Relaxed point defects in Cs2HgBr2Cl2 (I4/mmm)

Each is one defect in a periodic cell, named by the atoms that it adds and removes. Nearby atoms may have rearranged, and its site needn't be the most stable one. Unless it was free, the lattice is the bulk crystal's, which may come from another functional.

One Cl vacancy (Br16Cl15Cs16Hg8, charge +1), relaxed in r2SCAN+rVV10:
55
Lattice="-10.796 0 0 0 -10.796 0 -5.398 -5.398 17.229" pbc="T T T"
Cl -2.704 -10.722 -0.001
Cl -8.091 -5.476 -0.002
Hg -10.791 -5.414 -0.001
Cl 0.001 -2.702 -0.001
Cs -8.066 -2.697 2.286
Cs -2.728 -2.702 2.288
Cs -7.892 -8.098 2.386
Cs -2.904 -8.096 2.387
Br -10.797 -10.424 2.588
Br -10.795 -5.772 2.588
Br -5.397 -10.854 2.736
Br -5.399 -5.34 2.736
Br -8.116 -2.702 5.834
Br -2.677 -2.7 5.834
Br -8.103 -8.098 5.894
Br -2.69 -8.097 5.894
Cs -10.795 -10.779 6.301
Cs -5.396 -10.798 6.332
Cs -10.794 -5.416 6.302
Cs -5.397 -5.397 6.332
Cl -8.097 -10.796 8.611
Cl -2.699 -10.796 8.612
Hg -13.498 -8.097 8.643
Cl -10.796 -8.097 8.629
Hg -8.093 -8.097 8.643
Cl -5.398 -8.097 8.631
Cl -8.097 -5.398 8.612
Cl -2.699 -5.398 8.612
Cl -10.796 -2.7 8.594
Hg -8.101 -2.699 8.581
Cl -5.398 -2.7 8.596
Hg -2.696 -2.7 8.582
Cs -10.797 -10.794 10.892
Cs -5.398 -10.813 10.923
Cs -10.797 -5.399 10.893
Cs -5.399 -5.38 10.923
Br -13.503 -13.495 11.33
Br -8.091 -13.494 11.33
Br -13.517 -8.096 11.39
Br -8.077 -8.095 11.39
Br -10.796 -10.741 14.487
Br -10.793 -5.46 14.487
Br -5.394 -11.169 14.638
Br -5.398 -5.03 14.635
Cs -13.289 -13.5 14.837
Cs -8.298 -13.498 14.837
Cs -13.464 -8.097 14.936
Cs -8.125 -8.102 14.936
Hg -5.398 -16.182 17.227
Cl -13.489 -16.113 17.227
Cl -10.794 -13.497 17.225
Cl -8.097 -10.88 17.226
Hg -10.793 -10.795 17.225
Cl -10.796 -8.099 17.226
Hg -10.794 -5.403 17.225

One Cl vacancy (Br16Cl15Cs16Hg8, charge -1), relaxed in r2SCAN+rVV10:
55
Lattice="-10.796 0 0 0 -10.796 0 -5.398 -5.398 17.229" pbc="T T T"
Cl -8.178 -10.676 0.002
Cl -2.623 -10.701 0
Hg 0.001 -10.739 0.001
Cl -5.397 -8.055 0
Cl 0 -2.693 0.001
Cs -8.049 -2.67 2.283
Cs -2.749 -2.673 2.287
Cs -7.926 -8.109 2.388
Cs -2.88 -8.114 2.39
Br -10.794 -5.739 2.804
Br -10.809 -10.473 2.874
Br -5.401 -10.844 3.001
Br -5.412 -5.341 2.955
Br -8.086 -8.1 5.927
Br -2.699 -8.099 5.926
Br -8.109 -2.706 5.853
Br -2.679 -2.707 5.855
Cs -10.795 -10.776 6.331
Cs -10.793 -5.424 6.302
Cs -5.397 -10.792 6.422
Cs -5.396 -5.403 6.398
Cl -13.495 -10.796 8.62
Cl -8.096 -10.796 8.619
Hg -13.499 -8.096 8.648
Cl -10.795 -8.096 8.611
Hg -8.092 -8.097 8.648
Cl -8.098 -5.398 8.604
Cl -2.698 -5.398 8.604
Cl -10.797 -2.702 8.558
Hg -8.102 -2.699 8.575
Cl -5.399 -2.699 8.613
Hg -2.695 -2.7 8.576
Cl -5.397 -8.097 8.666
Cs -10.797 -10.798 10.83
Cs -10.797 -5.391 10.805
Cs -5.399 -10.818 10.924
Cs -5.4 -5.376 10.892
Br -13.495 -13.489 11.297
Br -8.108 -13.488 11.298
Br -13.514 -8.096 11.369
Br -8.086 -8.097 11.368
Br -10.782 -5.465 14.221
Br -10.792 -10.758 14.265
Br -5.385 -11.162 14.42
Br -5.396 -5.111 14.353
Cs -13.312 -13.523 14.833
Cs -8.265 -13.527 14.836
Cs -13.446 -8.073 14.938
Cs -8.14 -8.079 14.937
Cl -13.578 -10.89 17.225
Cl -8.004 -10.909 17.225
Hg -16.19 -10.785 17.225
Hg -10.781 -10.804 17.223
Cl -10.794 -8.149 17.227
Hg -10.806 -5.401 17.226

One Br vacancy (Br15Cl16Cs16Hg8, charge +1), relaxed in r2SCAN+rVV10:
55
Lattice="-10.796 0 0 0 -10.796 0 -5.398 -5.398 17.229" pbc="T T T"
Hg -5.397 -10.801 0.03
Hg -10.792 -5.396 0.031
Cl -8.227 -10.804 0.19
Cl -2.561 -10.801 0.189
Cl -10.793 -8.243 0.197
Cl -10.79 -2.566 0.19
Cs -7.99 -8.002 2.322
Cs -2.802 -8 2.319
Cs -7.989 -2.809 2.319
Cs -2.8 -2.807 2.32
Br -5.393 -10.802 2.696
Br -10.793 -5.4 2.694
Br -5.394 -5.402 2.713
Br -8.127 -8.128 5.852
Br -2.666 -8.127 5.852
Br -8.126 -2.667 5.851
Br -2.667 -2.668 5.851
Cs -5.397 -10.796 6.314
Cs -10.794 -5.398 6.313
Cs -5.396 -5.398 6.307
Cs -10.795 -10.795 6.387
Cl -5.398 -13.473 8.562
Cl -8.091 -10.796 8.623
Cl -2.704 -10.796 8.622
Cl -10.796 -8.091 8.622
Hg -8.097 -8.097 8.614
Cl -5.398 -8.118 8.563
Hg -2.698 -8.097 8.613
Cl -13.474 -5.397 8.562
Cl -8.118 -5.398 8.563
Cl -10.796 -2.703 8.621
Hg -8.097 -2.698 8.613
Hg -2.698 -2.698 8.613
Cs -5.398 -5.395 10.745
Cs -10.797 -10.795 10.916
Cs -5.399 -10.795 10.925
Cs -10.797 -5.397 10.925
Br -13.505 -13.502 11.355
Br -8.089 -13.504 11.355
Br -13.506 -8.087 11.354
Br -8.089 -8.087 11.355
Br -5.387 -5.406 14.214
Br -10.789 -10.802 14.484
Br -5.392 -10.803 14.604
Br -10.789 -5.401 14.6
Cs -13.504 -13.517 14.931
Cs -8.076 -13.516 14.931
Cs -13.501 -8.09 14.928
Cs -8.075 -8.086 14.929
Hg -5.396 -5.399 16.859
Cl -10.793 -13.504 17.211
Cl -13.495 -10.803 17.212
Hg -10.792 -10.801 17.184
Cl -8.089 -10.803 17.211
Cl -10.792 -8.098 17.211

One Br vacancy (Br15Cl16Cs16Hg8, charge -1), relaxed in r2SCAN+rVV10:
55
Lattice="-10.796 0 0 0 -10.796 0 -5.398 -5.398 17.229" pbc="T T T"
Cl -7.952 -10.795 0.114
Cl -2.829 -10.805 0.109
Cl -10.784 -7.961 0.109
Cl -10.796 -2.839 0.113
Hg -10.789 -10.798 2.014
Cs -2.812 -7.979 2.243
Cs -7.967 -2.821 2.243
Cs -7.969 -7.976 2.252
Cs -2.813 -2.82 2.251
Br -5.388 -5.397 2.783
Br -5.39 -10.802 2.88
Br -10.792 -5.399 2.882
Br -8.093 -8.094 5.818
Br -2.709 -8.098 5.816
Br -8.096 -2.712 5.816
Br -2.709 -2.71 5.817
Cs -10.8 -10.801 6.199
Cs -5.402 -10.799 6.301
Cs -10.797 -5.403 6.3
Cs -5.402 -5.405 6.3
Cl -8.127 -10.798 8.5
Cl -2.677 -10.799 8.503
Cl -10.797 -8.127 8.501
Cl -10.798 -2.678 8.503
Hg -8.096 -8.097 8.564
Cl -5.4 -8.089 8.591
Hg -2.702 -8.099 8.561
Cl -8.087 -5.402 8.592
Cl -2.71 -5.403 8.583
Hg -8.097 -2.703 8.561
Cl -5.402 -2.712 8.583
Hg -2.703 -2.704 8.559
Cs -10.799 -10.799 10.853
Cs -5.4 -10.799 10.864
Cs -10.798 -5.402 10.866
Cs -5.398 -5.4 10.969
Br -13.467 -13.467 11.28
Br -8.129 -13.464 11.285
Br -13.464 -8.129 11.285
Br -8.131 -8.13 11.287
Br -10.787 -10.796 14.309
Br -5.389 -10.792 14.356
Br -10.792 -5.398 14.352
Br -5.389 -5.399 14.377
Cs -13.6 -13.611 14.91
Cs -7.972 -13.613 14.912
Cs -13.607 -7.978 14.913
Cs -7.973 -7.984 14.911
Hg -10.789 -10.798 17.069
Cl -10.787 -13.441 17.155
Hg -16.187 -10.798 17.213
Cl -13.432 -10.796 17.153
Cl -8.145 -10.8 17.154
Cl -10.789 -8.154 17.15
Hg -10.788 -5.399 17.21

One Cs vacancy (Br16Cl16Cs15Hg8, charge -1), relaxed in r2SCAN+rVV10:
55
Lattice="-10.796 0 0 0 -10.796 0 -5.398 -5.398 17.229" pbc="T T T"
Hg -10.793 -10.796 0.012
Cl -5.395 -8.095 0.001
Hg -10.794 -5.398 -0.001
Cl -8.091 -5.399 0.002
Cl -2.7 -5.401 0.002
Cl -5.398 -2.704 0.003
Hg -5.395 -0.002 -0.001
Cs -8.112 -8.115 2.328
Cs -2.678 -8.117 2.328
Cs -8.115 -2.681 2.329
Cs -2.682 -2.683 2.331
Br -10.795 -10.797 2.668
Br -5.397 -10.798 2.746
Br -10.796 -5.4 2.746
Br -5.397 -5.401 2.73
Br -7.992 -7.995 5.857
Br -2.805 -8.001 5.859
Br -7.995 -2.804 5.858
Br -2.801 -2.8 5.862
Cs -5.398 -10.798 6.324
Cs -10.795 -5.393 6.322
Cs -5.396 -5.398 6.356
Hg -13.478 -13.476 8.571
Hg -8.122 -13.469 8.566
Cl -8.04 -10.793 8.618
Cl -2.765 -10.799 8.627
Hg -13.472 -8.121 8.564
Hg -8.116 -8.114 8.566
Cl -10.796 -8.035 8.612
Cl -10.798 -2.759 8.624
Cl -5.401 -13.499 8.672
Cl -5.399 -8.092 8.673
Cl -13.498 -5.399 8.667
Cl -8.091 -5.396 8.67
Cs -10.797 -10.791 10.766
Cs -5.406 -10.796 10.918
Cs -10.797 -5.4 10.915
Cs -5.4 -5.398 10.918
Br -13.493 -13.493 11.365
Br -8.107 -13.487 11.361
Br -13.487 -8.102 11.358
Br -8.11 -8.102 11.361
Br -10.793 -10.797 14.463
Br -5.395 -10.795 14.472
Br -10.793 -5.401 14.472
Br -5.394 -5.4 14.533
Cs -13.476 -13.481 14.915
Cs -8.108 -13.482 14.915
Cs -13.478 -8.113 14.914
Cs -8.109 -8.114 14.915
Cl -5.394 -13.463 17.196
Hg -10.794 -10.798 17.222
Cl -5.398 -8.13 17.201
Cl -13.46 -5.399 17.198
Cl -8.126 -5.402 17.199

One Hg vacancy (Br16Cl16Cs16Hg7, charge -2), relaxed in r2SCAN+rVV10:
55
Lattice="-10.796 0 0 0 -10.796 0 -5.398 -5.398 17.229" pbc="T T T"
Cl -5.394 -8.039 -0.001
Cl -10.79 -7.908 0.001
Hg -5.396 -5.402 -0.001
Cl -2.758 -5.403 -0.001
Cl -5.397 -2.764 -0.002
Hg -5.395 -0.004 -0.002
Cl -2.888 -0.007 -0.001
Cs -8.178 -8.183 2.277
Cs -2.614 -8.185 2.276
Cs -8.182 -2.617 2.274
Cs -2.615 -2.619 2.276
Br -5.397 -5.399 2.849
Br -5.397 -10.799 2.933
Br -10.795 -5.397 2.932
Br -10.794 -10.798 2.952
Br -8.083 -8.084 5.909
Br -2.711 -8.085 5.908
Br -8.083 -2.712 5.908
Br -2.709 -2.712 5.908
Cs -10.795 -10.796 6.338
Cs -5.397 -10.797 6.346
Cs -10.795 -5.399 6.345
Cs -5.396 -5.398 6.304
Cl -10.796 -13.494 8.617
Cl -13.493 -10.796 8.617
Cl -8.098 -10.796 8.618
Cl -10.796 -8.098 8.617
Hg -8.097 -8.097 8.613
Cl -5.398 -8.096 8.609
Hg -2.699 -8.097 8.613
Cl -8.096 -5.398 8.609
Cl -2.701 -5.399 8.609
Hg -8.097 -2.7 8.612
Cl -5.398 -2.701 8.608
Hg -2.699 -2.699 8.612
Cs -10.797 -10.796 10.923
Cs -5.398 -10.796 10.88
Cs -10.797 -5.398 10.88
Cs -5.399 -5.398 10.889
Br -13.484 -13.483 11.316
Br -8.111 -13.482 11.317
Br -13.483 -8.11 11.318
Br -8.111 -8.11 11.317
Br -5.395 -10.804 14.293
Br -10.792 -5.4 14.293
Br -5.394 -5.403 14.276
Br -10.793 -10.8 14.378
Cs -13.574 -13.581 14.95
Cs -8.011 -8.018 14.949
Cs -8.007 -13.583 14.951
Cs -13.575 -8.016 14.951
Hg -16.192 -10.799 17.226
Cl -13.431 -10.799 17.226
Cl -5.4 -8.293 17.225
Cl -13.3 -5.397 17.227

One interstitial Cl atom (Br16Cl17Cs16Hg8, charge +1), loosely relaxed in r2SCAN+rVV10:
57
Lattice="-10.796 0 0 0 -10.796 0 -5.398 -5.398 17.229" pbc="T T T"
Cl -7.894 -10.721 0.006
Cl -9.858 -7.551 0.001
Cl -8.112 -5.541 0.012
Hg -5.526 -5.387 0.002
Hg -0.354 -5.196 0.002
Cl -10.763 -2.695 0.01
Cl -5.399 -2.703 -0.001
Cs -8.046 -2.727 2.329
Cs -2.744 -2.66 2.324
Cs -7.78 -8.206 2.541
Cs -3.011 -8 2.533
Br -10.642 -10.781 2.658
Br -10.974 -5.407 2.663
Br -5.311 -10.883 2.789
Br -5.474 -5.315 2.789
Br -8.098 -2.698 5.838
Br -2.699 -2.703 5.839
Br -8.099 -8.091 5.945
Br -2.696 -8.103 5.942
Cs -10.794 -10.789 6.307
Cs -10.796 -5.405 6.306
Cs -5.395 -10.806 6.367
Cs -5.4 -5.391 6.367
Cl -8.098 -10.796 8.614
Cl -2.7 -10.797 8.613
Cl -10.795 -8.098 8.613
Cl -5.399 -8.097 8.647
Cl -8.097 -5.399 8.613
Cl -2.7 -5.399 8.612
Cl -10.797 -2.7 8.578
Hg -8.1 -2.699 8.558
Cl -5.401 -2.7 8.613
Hg -2.699 -2.7 8.559
Hg -13.497 -8.097 8.666
Hg -8.095 -8.097 8.672
Cs -10.801 -10.786 10.862
Cs -5.401 -10.803 10.921
Cs -10.795 -5.407 10.858
Cs -5.399 -5.392 10.919
Br -13.5 -13.49 11.282
Br -8.097 -13.501 11.282
Br -13.499 -8.094 11.386
Br -8.098 -8.098 11.392
Br -10.887 -10.719 14.442
Br -10.719 -5.496 14.435
Br -5.555 -10.802 14.57
Br -5.231 -5.394 14.566
Cs -13.179 -13.611 14.688
Cs -8.416 -13.402 14.686
Cs -13.445 -8.134 14.899
Cs -8.139 -8.066 14.906
Cl -8.08 -16.082 17.215
Cl -6.321 -14.009 17.216
Cl -10.796 -13.501 17.227
Cl -8.307 -10.88 17.216
Hg -15.86 -5.581 17.226
Hg -10.668 -5.416 17.225

One interstitial Cl atom (Br16Cl17Cs16Hg8, charge -1), relaxed in r2SCAN+rVV10:
57
Lattice="-10.796 0 0 0 -10.796 0 -5.398 -5.398 17.229" pbc="T T T"
Cl -2.7 -5.401 0.022
Cl -2.7 -0.005 0.006
Cs -8.1 -8.175 2.214
Cs -8.098 -2.626 2.215
Cs -2.708 -8.075 2.348
Cs -2.692 -2.728 2.349
Br -10.388 -5.398 2.516
Br -5.805 -5.401 2.523
Br -10.778 -10.799 2.757
Br -5.42 -10.799 2.757
Cl -2.694 -5.4 4.252
Br -8.1 -8.125 5.809
Br -8.097 -2.673 5.807
Br -2.702 -8.482 6.025
Br -2.7 -2.314 6.024
Cs -10.835 -5.396 6.19
Cs -5.352 -5.406 6.189
Cs -10.735 -10.796 6.35
Cs -5.463 -10.798 6.352
Cl -8.097 -5.398 8.538
Cl -2.698 -5.397 8.523
Hg -13.497 -13.478 8.645
Cl -10.75 -13.493 8.629
Cl -8.098 -10.796 8.642
Hg -13.497 -8.112 8.646
Cl -10.752 -8.092 8.626
Hg -8.099 -8.081 8.575
Cl -5.448 -8.097 8.63
Hg -8.099 -2.717 8.574
Cl -5.447 -2.703 8.627
Cl -13.498 -10.796 8.953
Cs -10.718 -10.795 10.926
Cs -5.484 -10.799 10.927
Cs -10.757 -5.397 10.85
Cs -5.44 -5.398 10.85
Br -13.497 -13.631 11.347
Br -13.497 -7.956 11.348
Br -8.1 -13.518 11.376
Br -8.1 -8.075 11.377
Br -10.644 -10.801 14.436
Br -5.547 -10.804 14.437
Br -10.775 -5.404 14.41
Br -5.419 -5.405 14.409
Cs -13.497 -13.596 14.854
Cs -8.097 -13.542 14.933
Cs -8.095 -8.063 14.934
Cs -13.49 -8.009 14.854
Cl -13.493 -10.802 16.803
Hg -10.813 -10.801 17.136
Hg -5.379 -10.803 17.133
Cl -13.495 -5.403 17.148
Cl -10.8 -13.551 17.154
Cl -5.398 -13.553 17.157
Cl -10.795 -8.052 17.159
Cl -5.392 -8.052 17.151
Hg -10.78 -5.403 17.219
Hg -5.415 -5.405 17.218

One interstitial Br atom (Br17Cl16Cs16Hg8, charge +1), loosely relaxed in r2SCAN+rVV10:
57
Lattice="-10.796 0 0 0 -10.796 0 -5.398 -5.398 17.229" pbc="T T T"
Cl -2.697 -0.08 0.05
Cl -0.092 -8.249 0.059
Cl -0.122 -2.672 0.056
Cl -8.287 -0.069 0.054
Cs -3.072 -3.026 1.972
Cs -2.803 -8.159 2.302
Cs -8.095 -8.074 2.289
Cs -8.207 -2.77 2.305
Br -5.485 -10.915 2.649
Br -10.946 -5.454 2.658
Br -5.528 -5.492 2.658
Br -10.617 -10.567 2.882
Br -12.111 -1.34 4.277
Br -2.811 -2.898 5.675
Br -2.504 -7.989 5.904
Br -7.924 -7.941 5.879
Br -7.956 -2.538 5.906
Cs -5.237 -10.684 6.249
Cs -5.35 -5.376 6.259
Cs -10.647 -5.277 6.26
Cs -10.38 -10.411 6.583
Cl -10.746 -13.356 8.511
Cl -5.156 -13.385 8.508
Cl -13.327 -10.777 8.502
Cl -13.357 -5.192 8.519
Hg -7.953 -13.369 8.59
Hg -13.35 -7.983 8.588
Hg -7.937 -7.957 8.645
Cl -5.243 -8.014 8.566
Cl -7.985 -5.262 8.579
Cl -7.823 -10.663 8.705
Cl -10.641 -7.86 8.715
Hg -13.35 -13.38 8.88
Cs -5.253 -5.279 10.776
Cs -10.652 -10.677 10.901
Cs -5.196 -10.703 10.927
Cs -10.675 -5.223 10.93
Br -7.945 -13.379 11.265
Br -13.367 -7.983 11.264
Br -7.925 -7.953 11.357
Br -13.335 -13.366 11.573
Br -5.495 -5.463 14.231
Br -10.931 -10.899 14.425
Br -5.484 -10.863 14.515
Br -10.897 -5.452 14.511
Cs -8.166 -13.614 14.852
Cs -13.656 -8.144 14.852
Cs -8.179 -8.149 14.877
Cs -13.604 -13.575 15.021
Hg -5.492 -5.461 16.932
Cl -8.205 -10.973 17.066
Hg -10.917 -10.884 17.125
Cl -11.014 -8.17 17.061
Cl -10.855 -13.586 17.204
Hg -5.505 -10.859 17.199
Cl -13.615 -10.83 17.206
Hg -10.89 -5.473 17.19

One interstitial Br atom (Br17Cl16Cs16Hg8, charge -1), relaxed in r2SCAN+rVV10:
57
Lattice="-10.796 0 0 0 -10.796 0 -5.398 -5.398 17.229" pbc="T T T"
Cl -2.7 -5.401 0.059
Cs -8.101 -8.178 2.232
Cs -8.099 -2.623 2.233
Cs -2.709 -8.149 2.328
Cs -2.696 -2.652 2.327
Br -10.361 -5.398 2.543
Br -5.839 -5.402 2.542
Br -10.784 -10.798 2.772
Br -5.416 -10.801 2.772
Br -2.703 -5.399 4.302
Br -8.099 -8.114 5.837
Br -8.097 -2.684 5.839
Br -2.7 -8.534 6.066
Br -2.698 -2.266 6.07
Cs -10.75 -5.392 6.283
Cs -5.449 -5.404 6.283
Cs -10.719 -10.797 6.379
Cs -5.476 -10.798 6.38
Hg -8.098 -8.085 8.611
Cl -8.099 -5.398 8.638
Cl -2.703 -5.398 8.551
Hg -8.098 -2.71 8.614
Hg -13.496 -13.475 8.675
Cl -10.743 -13.491 8.674
Cl -5.453 -13.495 8.669
Cl -8.097 -10.795 8.668
Hg -13.495 -8.113 8.671
Cl -10.744 -8.098 8.668
Cl -5.453 -8.101 8.671
Cl -13.497 -10.794 9.018
Cs -10.77 -5.398 10.887
Cs -5.431 -5.399 10.887
Cs -10.715 -10.792 10.962
Cs -5.487 -10.796 10.964
Br -13.498 -13.636 11.376
Br -8.098 -13.501 11.415
Br -8.099 -8.087 11.414
Br -13.497 -7.953 11.374
Br -10.79 -5.404 14.425
Br -5.408 -5.402 14.425
Br -10.654 -10.803 14.467
Br -5.542 -10.802 14.466
Cs -13.497 -13.585 14.876
Cs -13.494 -8.017 14.874
Cs -8.097 -13.53 14.951
Cs -8.097 -8.073 14.95
Cl -13.498 -10.801 16.822
Cl -10.801 -13.554 17.167
Cl -5.399 -13.553 17.172
Hg -10.816 -10.8 17.167
Hg -5.383 -10.801 17.168
Cl -10.797 -8.048 17.169
Cl -5.394 -8.047 17.164
Cl -13.497 -5.403 17.171
Hg -10.786 -5.403 17.226
Cl -8.099 -5.403 17.2
Hg -5.411 -5.402 17.227

One interstitial Cs atom (Br16Cl16Cs17Hg8, charge +1), relaxed in r2SCAN+rVV10:
57
Lattice="-10.796 0 0 0 -10.796 0 -5.398 -5.398 17.229" pbc="T T T"
Cl -0.015 -8.072 0.001
Hg -10.798 -5.402 0.016
Hg -5.401 -5.403 0.016
Cl -5.387 -2.732 0
Cl -2.702 -5.403 0.461
Cs -2.702 -8.463 2.158
Cs -2.7 -2.341 2.158
Cs -8.099 -8.142 2.279
Cs -8.101 -2.66 2.28
Br -10.762 -10.799 2.677
Br -5.437 -10.799 2.677
Br -10.446 -5.399 2.798
Br -5.752 -5.402 2.799
Cs -2.705 -5.399 4.299
Br -2.701 -8.437 5.812
Br -2.698 -2.362 5.81
Br -8.098 -8.132 5.933
Br -8.099 -2.665 5.934
Cs -10.756 -10.798 6.33
Cs -5.438 -10.796 6.33
Cs -10.444 -5.397 6.452
Cs -5.75 -5.399 6.451
Cl -2.701 -5.397 8.162
Cl -8.099 -10.796 8.639
Cl -10.828 -8.085 8.61
Cl -5.371 -8.084 8.615
Hg -2.701 -8.098 8.597
Cl -10.827 -2.712 8.615
Cl -5.368 -2.71 8.61
Hg -2.699 -2.698 8.597
Hg -8.097 -13.469 8.678
Cl -13.498 -10.797 8.705
Hg -8.098 -8.123 8.678
Cl -8.101 -5.398 8.837
Cs -10.82 -10.795 10.944
Cs -5.382 -10.795 10.944
Cs -10.868 -5.398 10.925
Cs -5.336 -5.396 10.925
Br -13.499 -13.599 11.334
Br -13.499 -7.99 11.332
Br -8.098 -13.457 11.369
Br -8.101 -8.132 11.369
Br -10.686 -10.801 14.51
Br -5.51 -10.802 14.51
Br -10.833 -5.407 14.468
Br -5.361 -5.403 14.469
Cs -13.496 -13.48 14.897
Cs -8.096 -13.436 14.911
Cs -8.099 -8.166 14.913
Cs -13.495 -8.122 14.895
Cl -8.099 -5.4 17
Cl -13.497 -10.799 17.132
Cl -10.784 -13.472 17.226
Cl -5.414 -8.13 17.222
Hg -16.169 -5.403 17.16
Cl -13.496 -5.402 17.199
Hg -10.824 -5.403 17.16

One interstitial Hg atom (Br16Cl16Cs16Hg9, charge +2), relaxed in r2SCAN+rVV10:
57
Lattice="-10.796 0 0 0 -10.796 0 -5.398 -5.398 17.229" pbc="T T T"
Cl -8.096 -10.798 0.022
Cl -10.75 -7.959 0.03
Cl -5.433 -7.958 0.032
Cl -10.761 -2.844 0.031
Cl -5.439 -2.843 0.03
Cl -8.095 -5.4 0.268
Cs -2.693 -8.305 2.051
Cs -2.703 -2.494 2.051
Cs -8.094 -8.143 2.355
Cs -8.101 -2.655 2.353
Br -10.808 -10.801 2.588
Br -5.386 -10.797 2.587
Br -11.16 -5.4 2.963
Br -5.038 -5.399 2.96
Hg -2.701 -5.399 4.274
Br -2.705 -7.734 5.589
Br -2.703 -3.065 5.59
Br -8.096 -8.083 5.962
Br -8.101 -2.72 5.96
Cs -10.749 -10.804 6.199
Cs -5.446 -10.798 6.197
Cs -10.595 -5.407 6.504
Cs -5.602 -5.397 6.503
Cl -2.701 -10.799 8.268
Cl -10.942 -13.464 8.52
Cl -5.261 -13.456 8.523
Cl -8.099 -10.797 8.522
Cl -10.941 -8.146 8.521
Cl -5.259 -8.134 8.524
Hg -8.101 -13.481 8.629
Hg -8.099 -8.113 8.63
Cl -2.703 -5.401 8.573
Hg -13.5 -13.495 8.786
Hg -13.497 -8.102 8.79
Cl -8.098 -5.399 8.794
Cs -10.865 -10.801 10.802
Cs -5.335 -10.795 10.8
Cs -10.88 -5.401 10.953
Cs -5.322 -5.397 10.954
Br -8.101 -13.446 11.257
Br -8.102 -8.145 11.259
Br -13.499 -13.446 11.493
Br -13.498 -8.147 11.496
Br -10.828 -10.801 14.289
Br -5.357 -10.799 14.287
Br -10.839 -5.401 14.52
Br -5.35 -5.401 14.52
Cs -8.091 -13.421 14.825
Cs -8.096 -8.18 14.826
Cs -13.489 -13.43 14.975
Cs -13.494 -8.169 14.976
Hg -10.792 -10.798 16.995
Hg -5.394 -10.8 16.991
Cl -8.096 -5.4 16.989
Hg -10.811 -5.4 17.148
Hg -5.382 -5.402 17.149
Cl -8.093 -10.8 17.217

Cs in place of one Hg atom (Br16Cl16Cs17Hg7, charge -1), relaxed in r2SCAN+rVV10:
56
Lattice="-10.796 0 0 0 -10.796 0 -5.398 -5.398 17.229" pbc="T T T"
Cs -10.793 -10.793 0.009
Cl -5.391 -8.027 -0.001
Cl -0.006 -2.985 0
Cs -8.076 -8.075 2.366
Cs -2.715 -8.081 2.364
Cs -8.074 -2.722 2.363
Cs -2.722 -2.721 2.366
Br -5.395 -10.799 2.908
Br -10.794 -5.402 2.906
Br -5.397 -5.4 2.858
Br -10.818 -10.777 3.272
Br -8.09 -8.093 5.906
Br -2.705 -8.091 5.907
Br -8.091 -2.704 5.903
Br -2.702 -2.706 5.906
Cs -5.396 -10.796 6.348
Cs -10.795 -5.399 6.348
Cs -5.397 -5.398 6.338
Cs -10.794 -10.798 6.549
Cl -5.398 -13.469 8.582
Cl -8.07 -10.797 8.643
Cl -2.725 -10.797 8.641
Cl -10.795 -8.071 8.641
Hg -8.097 -8.097 8.61
Cl -5.398 -8.122 8.582
Hg -2.699 -8.097 8.61
Cl -13.469 -5.398 8.584
Cl -8.122 -5.397 8.58
Cl -10.795 -2.727 8.643
Hg -8.097 -2.699 8.61
Hg -2.699 -2.7 8.611
Cs -5.399 -5.397 10.686
Cs -10.796 -10.796 10.887
Cs -5.398 -10.795 10.871
Cs -10.796 -5.399 10.872
Br -13.492 -13.489 11.316
Br -8.102 -13.489 11.317
Br -13.489 -8.103 11.315
Br -8.105 -8.103 11.315
Br -5.389 -5.419 13.969
Br -5.395 -10.792 14.308
Br -10.795 -5.398 14.309
Br -10.793 -10.801 14.364
Cs -13.467 -13.478 14.855
Cs -8.113 -13.479 14.857
Cs -13.474 -8.118 14.856
Cs -8.113 -8.122 14.854
Cl -13.203 -16.19 17.225
Cl -16.182 -13.204 17.213
Cl -13.419 -10.796 17.224
Hg -10.794 -10.799 17.224
Cl -8.168 -10.802 17.226
Hg -5.397 -10.794 17.22
Cl -10.795 -8.175 17.223
Hg -10.792 -5.401 17.223
Cl -8.383 -5.413 17.216

Hg in place of one Cs atom (Br16Cl16Cs15Hg9, charge +1), loosely relaxed in r2SCAN+rVV10:
56
Lattice="-10.796 0 0 0 -10.796 0 -5.398 -5.398 17.229" pbc="T T T"
Hg -10.796 -5.389 0.011
Cl -8.114 -5.391 0.01
Cl -2.684 -5.388 0.003
Cl -5.396 -2.687 0.035
Hg -5.399 -0.007 0.01
Cl -8.22 -10.814 0.1
Cl -2.576 -10.813 0.106
Cl -10.796 -8.223 0.055
Cl -10.792 -2.562 0.178
Cs -8.084 -8.099 2.262
Cs -2.717 -8.091 2.25
Cs -8.07 -2.713 2.383
Cs -2.723 -2.712 2.38
Br -5.401 -10.787 2.685
Br -10.799 -5.428 2.684
Br -5.4 -5.419 2.706
Br -10.758 -10.73 3.805
Br -2.522 -8.063 5.755
Br -8.272 -8.038 5.769
Hg -10.8 -9.31 5.918
Br -8.018 -2.799 5.948
Br -2.793 -2.807 5.939
Cs -5.399 -10.894 6.249
Cs -5.408 -5.4 6.287
Cs -10.802 -5.201 6.253
Cl -10.8 -8.436 8.312
Cl -5.401 -8.149 8.426
Cl -8.057 -10.734 8.535
Cl -2.736 -10.732 8.528
Cl -13.41 -5.582 8.591
Cl -8.196 -5.57 8.605
Cl -10.807 -2.764 8.645
Hg -13.481 -2.707 8.592
Hg -8.123 -2.706 8.595
Cl -5.397 -2.741 8.636
Hg -8.057 -8.153 8.711
Hg -2.746 -8.158 8.717
Cs -5.399 -5.492 10.745
Cs -10.798 -10.896 10.86
Cs -5.396 -10.806 10.909
Cs -10.806 -5.456 10.946
Br -13.51 -13.551 11.278
Br -8.092 -13.545 11.274
Br -13.412 -8.173 11.447
Br -8.188 -8.172 11.439
Br -5.407 -5.407 14.181
Br -10.797 -10.799 14.512
Br -5.396 -10.773 14.569
Br -10.792 -5.405 14.566
Cs -13.498 -13.495 14.912
Cs -8.097 -13.494 14.912
Cs -13.492 -8.1 14.983
Cs -8.097 -8.097 14.978
Hg -5.399 -5.405 16.85
Cl -10.8 -13.518 17.203
Hg -10.798 -10.802 17.219
